Relaxed structures: Pm-3m YPt3(100) on Fm-3m NaI(100)

5 cells of YPt3(100) on 4 of NaI(100), with [02-1] along [011]; the film is strained by −1.3% and −1.3% in the plane and +1.4% along its normal. The learned potential PET-MAD placed the film on the substrate, for up to three pairs of terminations. DFT then relaxed up to 6 Å on each side of the interface, with the rest of the substrate held and the rest of the film rigid, and the same atoms of each slab alone.

The interface (24 I, 24 Na, 45 Pt and 15 Y atoms), relaxed in r2SCAN+rVV10:
108
Lattice="9.0239 0 0 0 9.0239 0 0 0 43.2" pbc="T T F"
I 0.006 4.511 7.097
I 4.518 4.511 7.097
I 0.006 9.023 7.097
I 4.518 9.023 7.097
Na 2.263 2.256 7.27
Na 6.775 2.256 7.27
Na 2.263 6.768 7.27
Na 6.775 6.768 7.27
Na 0.012 0.005 10.306
Na 4.524 0.005 10.306
Na 0.012 4.517 10.306
Na 4.524 4.517 10.306
I 2.259 2.257 10.372
I 6.771 2.257 10.372
I 2.259 6.769 10.372
I 6.771 6.769 10.372
I 0 0 13.529
I 4.512 0 13.529
Na 2.256 2.256 13.529
Na 6.768 2.256 13.529
I 0 4.512 13.529
I 4.512 4.512 13.529
Na 2.256 6.768 13.529
Na 6.768 6.768 13.529
Na 0 0 16.72
Na 4.512 0 16.72
I 2.256 2.256 16.72
I 6.768 2.256 16.72
Na 0 4.512 16.72
Na 4.512 4.512 16.72
I 2.256 6.768 16.72
I 6.768 6.768 16.72
I 0.001 4.514 19.85
I 0 0.003 19.946
I 4.509 0.002 19.85
Na 2.255 2.26 19.877
Na 6.763 2.259 19.875
Na 2.256 6.771 19.878
Na 6.767 6.768 19.875
I 4.508 4.515 19.956
Na 9.018 4.502 22.932
Na 4.514 9.013 22.932
I 2.273 2.265 23.087
I 6.751 2.272 23.073
I 2.254 6.756 23.092
I 6.761 6.761 23.07
Na 9.015 0.012 23.239
Na 4.513 4.523 23.305
Pt 1.758 0.934 25.648
Pt 8.1 1.794 25.648
Pt 0.898 7.278 25.649
Pt 4.504 0.025 25.746
Pt 5.341 2.665 25.667
Pt 2.633 3.699 25.665
Pt 9.013 4.536 25.746
Pt 6.374 5.37 25.664
Pt 3.672 6.408 25.66
Pt 7.238 8.135 25.651
Pt 9.016 0.023 27.657
Y 6.319 0.923 27.668
Pt 3.606 1.841 27.696
Y 0.89 2.719 27.666
Pt 7.196 3.64 27.697
Y 4.502 4.535 27.656
Pt 1.808 5.43 27.695
Y 8.112 6.352 27.667
Pt 5.395 7.228 27.696
Y 2.686 8.146 27.665
Pt 1.794 0.924 29.734
Pt 8.113 1.827 29.734
Pt 0.891 7.243 29.733
Pt 7.21 8.146 29.733
Pt 4.501 0.024 29.752
Pt 5.411 2.733 29.758
Pt 2.699 3.626 29.757
Pt 9.014 4.535 29.752
Pt 6.304 5.444 29.758
Pt 3.592 6.337 29.757
Pt 9.013 0.024 31.791
Y 6.307 0.925 31.816
Pt 3.599 1.829 31.791
Y 0.892 2.73 31.816
Pt 7.208 3.634 31.791
Y 4.502 4.535 31.816
Pt 1.794 5.439 31.791
Y 8.112 6.34 31.816
Pt 5.404 7.244 31.791
Y 2.697 8.145 31.816
Pt 4.501 0.025 33.902
Pt 1.795 0.927 33.901
Pt 8.11 1.83 33.902
Pt 5.404 2.732 33.901
Pt 2.696 3.635 33.902
Pt 9.014 4.537 33.901
Pt 6.306 5.439 33.902
Pt 3.6 6.342 33.901
Pt 0.891 7.244 33.902
Pt 7.209 8.147 33.901
Pt 9.011 0.025 35.822
Pt 3.596 1.83 35.822
Pt 7.206 3.635 35.822
Pt 1.792 5.44 35.822
Pt 5.401 7.245 35.822
Y 6.304 0.926 36.151
Y 0.89 2.731 36.151
Y 4.499 4.536 36.151
Y 8.109 6.341 36.151
Y 2.694 8.145 36.151

The strained slab of Pm-3m YPt3(100) alone (45 Pt and 15 Y atoms), relaxed in r2SCAN+rVV10:
60
Lattice="9.0239 0 0 0 9.0239 0 0 0 24" pbc="T T F"
Pt 4.505 0.019 6.786
Pt 1.798 0.921 6.786
Pt 8.114 1.823 6.787
Pt 5.408 2.726 6.786
Pt 2.7 3.628 6.786
Pt 9.017 4.531 6.786
Pt 6.31 5.433 6.786
Pt 3.603 6.336 6.786
Pt 0.895 7.238 6.786
Pt 7.212 8.14 6.786
Y 6.309 0.921 8.736
Y 0.895 2.726 8.736
Y 4.505 4.531 8.736
Y 8.114 6.336 8.736
Y 2.7 8.14 8.736
Pt 9.016 0.019 8.77
Pt 3.602 1.824 8.77
Pt 7.212 3.629 8.77
Pt 1.797 5.433 8.77
Pt 5.407 7.238 8.77
Pt 4.504 0.019 10.827
Pt 1.797 0.922 10.827
Pt 8.114 1.824 10.827
Pt 5.407 2.727 10.827
Pt 2.699 3.629 10.827
Pt 9.016 4.531 10.827
Pt 6.309 5.434 10.827
Pt 3.602 6.336 10.827
Pt 0.895 7.239 10.827
Pt 7.212 8.141 10.827
Pt 9.015 0.02 12.872
Y 6.309 0.921 12.896
Pt 3.601 1.825 12.872
Y 0.895 2.726 12.896
Pt 7.211 3.63 12.872
Y 4.504 4.531 12.896
Pt 1.796 5.435 12.872
Y 8.114 6.336 12.896
Pt 5.406 7.239 12.872
Y 2.7 8.14 12.896
Pt 4.503 0.021 14.982
Pt 1.797 0.923 14.981
Pt 8.113 1.826 14.982
Pt 5.407 2.728 14.981
Pt 2.698 3.631 14.982
Pt 9.016 4.533 14.981
Pt 6.308 5.435 14.982
Pt 3.602 6.338 14.981
Pt 0.893 7.24 14.982
Pt 7.212 8.143 14.981
Pt 9.013 0.021 16.902
Pt 3.599 1.826 16.902
Pt 7.208 3.631 16.902
Pt 1.794 5.436 16.902
Pt 5.403 7.24 16.902
Y 6.306 0.922 17.231
Y 0.892 2.727 17.231
Y 4.501 4.532 17.231
Y 8.111 6.337 17.231
Y 2.697 8.141 17.231

The interface (24 I, 24 Na, 45 Pt and 15 Y atoms), relaxed in r2SCAN+rVV10:
108
Lattice="9.0239 0 0 0 9.0239 0 0 0 43.2" pbc="T T F"
I 0.006 4.511 6.856
I 4.518 4.511 6.856
I 0.006 9.023 6.856
I 4.518 9.023 6.856
Na 2.263 2.256 7.029
Na 6.775 2.256 7.029
Na 2.263 6.768 7.029
Na 6.775 6.768 7.029
Na 0.012 0.005 10.066
Na 4.524 0.005 10.066
I 2.259 2.257 10.132
I 6.771 2.257 10.132
Na 0.012 4.517 10.066
Na 4.524 4.517 10.066
I 2.259 6.769 10.132
I 6.771 6.769 10.132
I 0 0 13.289
I 4.512 0 13.289
Na 2.256 2.256 13.289
Na 6.768 2.256 13.289
I 0 4.512 13.289
I 4.512 4.512 13.289
Na 2.256 6.768 13.289
Na 6.768 6.768 13.289
Na 0 0 16.479
Na 4.512 0 16.479
I 2.256 2.256 16.479
I 6.768 2.256 16.479
Na 0 4.512 16.479
Na 4.512 4.512 16.479
I 2.256 6.768 16.479
I 6.768 6.768 16.479
Na 6.776 2.329 19.564
Na 6.72 6.738 19.597
I 0.005 9.001 19.644
I 4.498 0.031 19.688
Na 2.243 2.27 19.714
I 4.453 4.516 19.716
Na 2.296 6.792 19.655
I 0.056 4.582 19.755
I 6.896 2.405 22.631
Na 8.875 0.135 22.721
I 6.534 6.761 22.688
Na 4.801 0.125 22.949
I 2.275 2.108 22.967
Na 4.487 4.268 23.191
Na 8.792 4.794 23.187
I 2.17 6.925 23.487
Y 7.163 2.798 25.884
Y 5.585 6.425 25.918
Y 3.622 1.165 26.022
Y 1.893 4.621 26.041
Pt 2.846 7.41 26.142
Y 0.009 8.15 26.099
Pt 6.315 0.124 26.229
Pt 0.85 1.894 26.248
Pt 4.572 3.806 26.192
Pt 8.214 5.426 26.211
Pt 1.85 0.112 28.145
Pt 3.664 5.561 28.148
Pt 4.539 8.235 28.133
Pt 8.135 1.006 28.169
Pt 5.444 1.94 28.168
Pt 2.741 2.844 28.171
Pt 0.036 3.706 28.192
Pt 6.363 4.622 28.176
Pt 0.973 6.42 28.155
Pt 7.252 7.305 28.163
Pt 6.348 0.106 30.224
Y 3.649 1.017 30.23
Pt 0.937 1.912 30.239
Y 7.252 2.814 30.247
Pt 4.548 3.728 30.233
Y 1.848 4.63 30.242
Pt 8.162 5.522 30.238
Y 5.45 6.432 30.237
Pt 2.747 7.343 30.235
Y 0.036 8.233 30.23
Pt 1.843 0.114 32.294
Pt 8.159 1.017 32.295
Pt 5.452 1.918 32.294
Pt 2.745 2.822 32.295
Pt 0.038 3.723 32.294
Pt 6.354 4.627 32.295
Pt 3.647 5.528 32.294
Pt 0.94 6.432 32.295
Pt 7.257 7.333 32.294
Pt 4.55 8.236 32.295
Pt 6.354 0.115 34.349
Pt 0.94 1.92 34.349
Pt 4.55 3.725 34.349
Pt 8.159 5.53 34.349
Pt 2.745 7.335 34.349
Y 3.648 1.018 34.371
Y 7.258 2.822 34.371
Y 1.844 4.627 34.371
Y 5.453 6.432 34.371
Y 0.039 8.237 34.371
Pt 1.845 0.114 36.356
Pt 8.162 1.018 36.357
Pt 5.454 1.918 36.356
Pt 2.747 2.822 36.357
Pt 0.04 3.723 36.356
Pt 6.357 4.627 36.357
Pt 3.65 5.528 36.356
Pt 0.942 6.432 36.357
Pt 7.259 7.333 36.356
Pt 4.552 8.237 36.357

The strained slab of Pm-3m YPt3(100) alone (45 Pt and 15 Y atoms), relaxed in r2SCAN+rVV10:
60
Lattice="9.0239 0 0 0 9.0239 0 0 0 24" pbc="T T F"
Y 3.646 1.025 6.828
Y 7.256 2.831 6.828
Y 1.841 4.635 6.827
Y 5.451 6.439 6.828
Y 0.037 8.245 6.827
Pt 6.353 0.123 7.11
Pt 0.939 1.928 7.11
Pt 4.548 3.732 7.11
Pt 8.158 5.538 7.11
Pt 2.744 7.342 7.11
Pt 1.841 0.123 9.037
Pt 8.158 1.025 9.037
Pt 5.451 1.928 9.037
Pt 2.744 2.83 9.037
Pt 0.037 3.733 9.037
Pt 6.353 4.635 9.037
Pt 3.646 5.537 9.037
Pt 0.939 6.44 9.037
Pt 7.256 7.342 9.037
Pt 4.548 8.244 9.037
Pt 6.353 0.123 11.107
Y 3.646 1.025 11.111
Pt 0.939 1.927 11.107
Y 7.256 2.83 11.111
Pt 4.549 3.732 11.107
Y 1.841 4.635 11.111
Pt 8.158 5.537 11.107
Y 5.451 6.439 11.111
Pt 2.744 7.342 11.107
Y 0.037 8.244 11.111
Pt 1.842 0.122 13.168
Pt 8.158 1.026 13.169
Pt 5.451 1.927 13.168
Pt 2.744 2.83 13.169
Pt 0.037 3.731 13.168
Pt 6.353 4.635 13.169
Pt 3.646 5.536 13.168
Pt 0.939 6.44 13.169
Pt 7.256 7.341 13.168
Pt 4.548 8.245 13.169
Pt 6.353 0.124 15.223
Y 3.647 1.026 15.245
Pt 0.939 1.928 15.223
Y 7.257 2.83 15.245
Pt 4.549 3.733 15.223
Y 1.843 4.635 15.245
Pt 8.158 5.538 15.223
Y 5.452 6.44 15.245
Pt 2.744 7.343 15.223
Y 0.038 8.245 15.245
Pt 1.844 0.122 17.23
Pt 8.161 1.026 17.231
Pt 5.453 1.927 17.23
Pt 2.746 2.831 17.231
Pt 0.039 3.731 17.23
Pt 6.356 4.635 17.231
Pt 3.649 5.536 17.23
Pt 0.941 6.44 17.231
Pt 7.258 7.341 17.23
Pt 4.551 8.245 17.231
